Relaxed crystal structures

CdZrN2 (R-3m), relaxed in r2SCAN:
{"group": "R-3m", "cell": {"a": 3.319, "c": 16.208}, "sites": [["Cd", "3a", 0, 0, 0], ["Zr", "3b", 0, 0, 0.5], ["N", "6c", 0, 0, 0.2376]]}
